Relaxed structures from a DFT study of Rh(acac)(cod) adsorbed on Rh(211)

They can include metastable forms and reference structures, such as a clean host or a free molecule. Learned potentials proposed many of the starting structures, and made any amorphous part.

A slab (C13H19O2Rh121), relaxed in rev-vdW-DF2 with the first 60 atoms held:
155
Lattice="13.4753 0 0 -2.6951 13.2031 0 0 0 27.5" pbc="T T F"
Rh 6.738 0 6
Rh -0.27 1.32 6
Rh 6.199 2.641 6
Rh -0.808 3.961 6
Rh 5.66 5.281 6
Rh -1.347 6.601 6
Rh 5.121 7.922 6
Rh -1.887 9.242 6
Rh 4.582 10.562 6
Rh -2.426 11.883 6
Rh 2.156 0.44 6.778
Rh 8.624 1.76 6.778
Rh 1.617 3.081 6.778
Rh 8.085 4.401 6.778
Rh 1.078 5.721 6.778
Rh 7.546 7.042 6.778
Rh 0.539 8.362 6.778
Rh 7.007 9.682 6.778
Rh 0 11.002 6.778
Rh 6.468 12.323 6.778
Rh 11.05 0.88 7.556
Rh 4.043 2.2 7.556
Rh 10.511 3.521 7.556
Rh 3.504 4.841 7.556
Rh 9.972 6.161 7.556
Rh 2.965 7.482 7.556
Rh 9.433 8.802 7.556
Rh 2.426 10.122 7.556
Rh 8.894 11.443 7.556
Rh 1.887 12.763 7.556
Rh 0 0 8.334
Rh 6.468 1.32 8.334
Rh -0.539 2.641 8.334
Rh 5.929 3.961 8.334
Rh -1.078 5.281 8.334
Rh 5.39 6.601 8.334
Rh -1.617 7.922 8.334
Rh 4.851 9.242 8.334
Rh -2.156 10.562 8.334
Rh 4.312 11.883 8.334
Rh 8.894 0.44 9.112
Rh 1.887 1.76 9.112
Rh 8.355 3.081 9.112
Rh 1.347 4.401 9.112
Rh 7.816 5.721 9.112
Rh 0.808 7.042 9.112
Rh 7.277 8.362 9.112
Rh 0.27 9.682 9.112
Rh 6.738 11.002 9.112
Rh -0.269 12.323 9.112
Rh 4.312 0.88 9.89
Rh 10.78 2.2 9.89
Rh 3.773 3.521 9.89
Rh 10.241 4.841 9.89
Rh 3.234 6.161 9.89
Rh 9.702 7.482 9.89
Rh 2.695 8.802 9.89
Rh 9.163 10.122 9.89
Rh 2.156 11.443 9.89
Rh 8.624 12.763 9.89
Rh 6.179 2.637 10.649
Rh 5.643 5.278 10.649
Rh 5.102 7.922 10.648
Rh 13.181 1.316 10.658
Rh 12.644 3.955 10.654
Rh 12.107 6.596 10.653
Rh 11.57 9.236 10.65
Rh 4.565 10.56 10.653
Rh 11.029 11.88 10.657
Rh 4.028 13.197 10.654
Rh 2.13 0.434 11.388
Rh 8.597 1.746 11.389
Rh 1.582 3.072 11.393
Rh 8.054 4.396 11.388
Rh 1.044 5.713 11.394
Rh 7.512 7.052 11.408
Rh 0.506 8.353 11.393
Rh 6.973 9.684 11.438
Rh -0.024 10.997 11.387
Rh 6.447 12.297 11.421
Rh 11.057 0.856 12.2
Rh 4.037 2.201 12.175
Rh 10.509 3.51 12.174
Rh 3.5 4.843 12.176
Rh 9.966 6.171 12.175
Rh 2.959 7.481 12.178
Rh 9.431 8.816 12.189
Rh 2.424 10.12 12.177
Rh 8.899 11.423 12.214
Rh 1.892 12.762 12.178
Rh 0.012 0.004 13.031
Rh 6.455 1.331 13.031
Rh 12.936 2.637 13.04
Rh 5.919 3.962 13.036
Rh 12.394 5.285 13.039
Rh 5.383 6.603 13.007
Rh -1.613 7.929 13.036
Rh 4.842 9.239 13.021
Rh -2.127 10.574 13.006
Rh 4.305 11.887 13.034
Rh 8.86 0.474 13.669
Rh 1.875 1.758 13.695
Rh 8.33 3.086 13.685
Rh 1.331 4.396 13.691
Rh 7.795 5.709 13.686
Rh 0.795 7.04 13.693
Rh 7.256 8.347 13.747
Rh 0.264 9.682 13.692
Rh -0.27 12.325 13.692
Rh 6.708 10.988 13.774
Rh 4.255 0.87 14.415
Rh 10.709 2.22 14.408
Rh 3.711 3.505 14.412
Rh 10.184 4.82 14.406
Rh 3.174 6.14 14.417
Rh 9.66 7.421 14.408
Rh 2.638 8.795 14.422
Rh 2.102 11.431 14.417
Rh 9.244 10.095 14.47
Rh 8.525 12.776 14.486
H 4.708 8.697 15.741
H 6.803 5.903 15.771
O 6.62 11.109 15.922
H 4.591 6.386 16.072
H 8.311 0.28 16.293
H -1.97 12.088 16.31
C 7.356 12.203 16.287
H -1.799 10.312 16.417
C 9.64 11.01 16.425
C 8.769 12.17 16.539
O 9.167 9.756 16.569
H 8.683 7.022 16.715
C 5.203 8.357 16.672
Rh 7.151 9.227 16.692
C 6.616 6.241 16.817
C 11.096 11.176 16.767
C 9.194 0.069 16.92
C 5.21 6.854 16.883
H 9.75 1.003 17.08
H 9.197 13.035 17.059
C 7.701 7.226 17.176
H 6.689 5.327 17.436
H 4.887 10.303 17.495
C 5.303 9.31 17.708
H 4.695 6.597 17.823
H -2.272 11.249 17.865
H 6.134 12.9 17.895
C 7.68 8.016 18.346
H 8.637 8.423 18.69
C 5.51 9.002 19.174
H 6.131 6.917 19.367
C 6.581 7.921 19.393
H 4.55 8.712 19.643
H 5.825 9.933 19.672
H 7.023 8.035 20.395

A slab (C13H19O2Rh121), relaxed in rev-vdW-DF2 with the first 60 atoms held:
155
Lattice="13.4753 0 0 -2.6951 13.2031 0 0 0 27.5" pbc="T T F"
Rh 6.738 0 6
Rh -0.27 1.32 6
Rh 6.199 2.641 6
Rh -0.808 3.961 6
Rh 5.66 5.281 6
Rh -1.347 6.601 6
Rh 5.121 7.922 6
Rh -1.887 9.242 6
Rh 4.582 10.562 6
Rh -2.426 11.883 6
Rh 2.156 0.44 6.778
Rh 8.624 1.76 6.778
Rh 1.617 3.081 6.778
Rh 8.085 4.401 6.778
Rh 1.078 5.721 6.778
Rh 7.546 7.042 6.778
Rh 0.539 8.362 6.778
Rh 7.007 9.682 6.778
Rh 0 11.002 6.778
Rh 6.468 12.323 6.778
Rh 11.05 0.88 7.556
Rh 4.043 2.2 7.556
Rh 10.511 3.521 7.556
Rh 3.504 4.841 7.556
Rh 9.972 6.161 7.556
Rh 2.965 7.482 7.556
Rh 9.433 8.802 7.556
Rh 2.426 10.122 7.556
Rh 8.894 11.443 7.556
Rh 1.887 12.763 7.556
Rh 0 0 8.334
Rh 6.468 1.32 8.334
Rh -0.539 2.641 8.334
Rh 5.929 3.961 8.334
Rh -1.078 5.281 8.334
Rh 5.39 6.601 8.334
Rh -1.617 7.922 8.334
Rh 4.851 9.242 8.334
Rh -2.156 10.562 8.334
Rh 4.312 11.883 8.334
Rh 8.894 0.44 9.112
Rh 1.887 1.76 9.112
Rh 8.355 3.081 9.112
Rh 1.347 4.401 9.112
Rh 7.816 5.721 9.112
Rh 0.808 7.042 9.112
Rh 7.277 8.362 9.112
Rh 0.27 9.682 9.112
Rh 6.738 11.002 9.112
Rh -0.269 12.323 9.112
Rh 4.312 0.88 9.89
Rh 10.78 2.2 9.89
Rh 3.773 3.521 9.89
Rh 10.241 4.841 9.89
Rh 3.234 6.161 9.89
Rh 9.702 7.482 9.89
Rh 2.695 8.802 9.89
Rh 9.163 10.122 9.89
Rh 2.156 11.443 9.89
Rh 8.624 12.763 9.89
Rh 12.107 6.599 10.649
Rh 13.188 1.317 10.654
Rh 6.179 2.639 10.652
Rh 12.651 3.955 10.652
Rh 5.636 5.279 10.661
Rh 5.099 7.917 10.654
Rh 11.571 9.242 10.655
Rh 4.559 10.557 10.657
Rh 11.033 11.881 10.652
Rh 4.018 13.195 10.655
Rh 2.126 0.436 11.417
Rh 8.596 1.755 11.39
Rh 1.593 3.058 11.422
Rh 8.055 4.396 11.39
Rh 1.05 5.71 11.389
Rh 7.51 7.034 11.394
Rh 0.508 8.359 11.387
Rh 6.973 9.674 11.394
Rh -0.029 11.008 11.401
Rh 6.437 12.314 11.394
Rh 11.047 0.879 12.176
Rh 4.04 2.204 12.187
Rh 10.51 3.52 12.176
Rh 3.507 4.823 12.199
Rh 9.967 6.162 12.176
Rh 2.961 7.481 12.176
Rh 9.43 8.804 12.177
Rh 2.422 10.141 12.189
Rh 8.891 11.442 12.175
Rh 1.888 12.764 12.224
Rh 6.499 1.326 13.003
Rh 12.926 2.646 13.028
Rh 5.93 3.961 13.038
Rh 12.383 5.29 13.03
Rh 5.39 6.6 13.044
Rh 11.848 7.925 13.037
Rh 4.851 9.248 13.04
Rh -2.157 10.571 13.038
Rh 4.32 11.885 13.037
Rh 10.771 13.2 13.032
Rh 8.892 0.439 13.696
Rh 1.851 1.744 13.745
Rh 8.35 3.081 13.694
Rh 1.31 4.433 13.675
Rh 7.804 5.718 13.696
Rh 0.779 7.042 13.687
Rh 7.265 8.36 13.694
Rh 0.246 9.66 13.67
Rh 6.729 11.002 13.696
Rh -0.287 12.328 13.726
Rh 4.382 0.903 14.425
Rh 10.726 2.19 14.416
Rh 10.184 4.83 14.416
Rh 3.16 6.183 14.405
Rh 9.643 7.47 14.415
Rh 2.638 8.768 14.401
Rh 9.106 10.111 14.415
Rh 8.575 12.751 14.417
Rh 3.723 3.54 14.51
Rh 2.059 11.413 14.475
H -1.374 10.09 15.877
O 1.692 1.474 16
H -0.205 3.147 16.084
H 6.544 3.252 16.339
H 2.248 10.819 16.269
O 4.641 1.437 16.402
C 1.881 2.715 16.389
H -2.209 12.254 16.35
C 4.456 2.77 16.46
Rh 0.301 13.062 16.45
C 3.14 3.345 16.612
H 0.626 9.164 16.57
C 0.62 3.452 16.745
H 0.746 4.543 16.701
C 5.667 3.525 16.945
H 5.521 4.612 16.88
C -1.109 10.419 16.9
C 1.327 11.177 16.851
C -1.376 11.905 16.978
H 3.087 4.34 17.062
C 0.359 10.047 17.176
H -1.788 9.869 17.58
H 2.633 12.699 17.585
H 0.343 3.171 17.779
C 1.677 12.197 17.776
H 5.875 3.246 17.993
C -1.029 12.712 18.1
H 1.091 0.43 18.245
H 0.507 9.752 18.23
C 1.19 12.321 19.203
C -0.331 12.157 19.329
H -0.602 11.098 19.464
H 4.171 0.123 19.555
H 1.736 11.603 19.847
H -0.685 12.682 20.228

A slab (C13H19O2Rh121), relaxed in rev-vdW-DF2 with the first 60 atoms held:
155
Lattice="13.4753 0 0 -2.6951 13.2031 0 0 0 27.5" pbc="T T F"
Rh 6.738 0 6
Rh -0.27 1.32 6
Rh 6.199 2.641 6
Rh -0.808 3.961 6
Rh 5.66 5.281 6
Rh -1.347 6.601 6
Rh 5.121 7.922 6
Rh -1.887 9.242 6
Rh 4.582 10.562 6
Rh -2.426 11.883 6
Rh 2.156 0.44 6.778
Rh 8.624 1.76 6.778
Rh 1.617 3.081 6.778
Rh 8.085 4.401 6.778
Rh 1.078 5.721 6.778
Rh 7.546 7.042 6.778
Rh 0.539 8.362 6.778
Rh 7.007 9.682 6.778
Rh 0 11.002 6.778
Rh 6.468 12.323 6.778
Rh 11.05 0.88 7.556
Rh 4.043 2.2 7.556
Rh 10.511 3.521 7.556
Rh 3.504 4.841 7.556
Rh 9.972 6.161 7.556
Rh 2.965 7.482 7.556
Rh 9.433 8.802 7.556
Rh 2.426 10.122 7.556
Rh 8.894 11.443 7.556
Rh 1.887 12.763 7.556
Rh 0 0 8.334
Rh 6.468 1.32 8.334
Rh -0.539 2.641 8.334
Rh 5.929 3.961 8.334
Rh -1.078 5.281 8.334
Rh 5.39 6.601 8.334
Rh -1.617 7.922 8.334
Rh 4.851 9.242 8.334
Rh -2.156 10.562 8.334
Rh 4.312 11.883 8.334
Rh 8.894 0.44 9.112
Rh 1.887 1.76 9.112
Rh 8.355 3.081 9.112
Rh 1.347 4.401 9.112
Rh 7.816 5.721 9.112
Rh 0.808 7.042 9.112
Rh 7.277 8.362 9.112
Rh 0.27 9.682 9.112
Rh 6.738 11.002 9.112
Rh -0.269 12.323 9.112
Rh 4.312 0.88 9.89
Rh 10.78 2.2 9.89
Rh 3.773 3.521 9.89
Rh 10.241 4.841 9.89
Rh 3.234 6.161 9.89
Rh 9.702 7.482 9.89
Rh 2.695 8.802 9.89
Rh 9.163 10.122 9.89
Rh 2.156 11.443 9.89
Rh 8.624 12.763 9.89
Rh 4.019 13.197 10.65
Rh 13.188 1.317 10.656
Rh 6.175 2.633 10.656
Rh 12.649 3.956 10.652
Rh 5.634 5.274 10.654
Rh 12.108 6.599 10.653
Rh 5.098 7.917 10.656
Rh 11.569 9.24 10.654
Rh 4.557 10.56 10.657
Rh 11.032 11.881 10.652
Rh 2.129 0.438 11.398
Rh 8.591 1.752 11.393
Rh 1.591 3.077 11.394
Rh 8.054 4.393 11.39
Rh 1.05 5.717 11.396
Rh 7.51 7.034 11.391
Rh 0.511 8.358 11.39
Rh 6.978 9.675 11.391
Rh -0.027 10.996 11.394
Rh 6.433 12.314 11.393
Rh 11.047 0.879 12.176
Rh 4.04 2.224 12.205
Rh 10.509 3.52 12.175
Rh 3.495 4.842 12.22
Rh 9.969 6.161 12.174
Rh 2.963 7.49 12.192
Rh 9.428 8.802 12.174
Rh 2.428 10.091 12.209
Rh 8.898 11.445 12.176
Rh 1.885 12.759 12.184
Rh 0.002 0.007 13.038
Rh 6.473 1.32 13.027
Rh -0.539 2.641 13.044
Rh 5.942 3.969 13.02
Rh 12.39 5.278 13.034
Rh 5.389 6.601 13.035
Rh 11.85 7.93 13.041
Rh 4.863 9.244 13.018
Rh -2.159 10.57 13.037
Rh 4.314 11.884 13.041
Rh 8.886 0.437 13.696
Rh 1.882 1.761 13.7
Rh 8.35 3.078 13.696
Rh 1.311 4.39 13.685
Rh 7.811 5.727 13.693
Rh 0.762 7.045 13.671
Rh 7.271 8.357 13.696
Rh 0.246 9.687 13.691
Rh 6.736 11.003 13.691
Rh -0.286 12.318 13.694
Rh 4.263 0.845 14.41
Rh 10.726 2.187 14.414
Rh 10.188 4.831 14.413
Rh 3.15 6.143 14.41
Rh 9.65 7.472 14.415
Rh 9.111 10.11 14.413
Rh 2.091 11.437 14.411
Rh 8.573 12.753 14.413
Rh 3.746 3.539 14.49
Rh 2.666 8.795 14.533
H 6.87 3.235 15.646
H 3.282 3.119 16.307
H 7.237 5.486 16.335
H 6.505 9.842 16.261
H 5.248 1.775 16.394
O 2.679 6.478 16.416
H 0.22 7.359 16.465
C 2.331 7.786 16.506
H 5.027 10.838 16.486
O 5.369 7.594 16.596
C 4.732 8.694 16.628
C 3.298 8.842 16.61
C 6.662 3.383 16.728
Rh 4.623 5.666 16.772
C 5.558 9.935 16.816
C 4.143 3.56 16.919
C 6.584 4.87 16.976
C 0.932 7.976 17.035
H 0.614 9.025 16.976
H 2.933 9.803 16.984
C 5.357 2.652 17.072
H 7.522 2.941 17.266
H 5.809 10.033 17.886
C 3.626 4.329 18.007
H 2.56 4.583 17.958
H 5.38 2.232 18.092
H 0.901 7.644 18.088
C 6.166 5.425 18.21
H 6.491 6.446 18.435
H 6.282 3.622 19.389
C 4.216 4.349 19.402
C 5.739 4.58 19.401
H 3.954 3.419 19.943
H 3.725 5.17 19.949
H 6.033 5.088 20.331
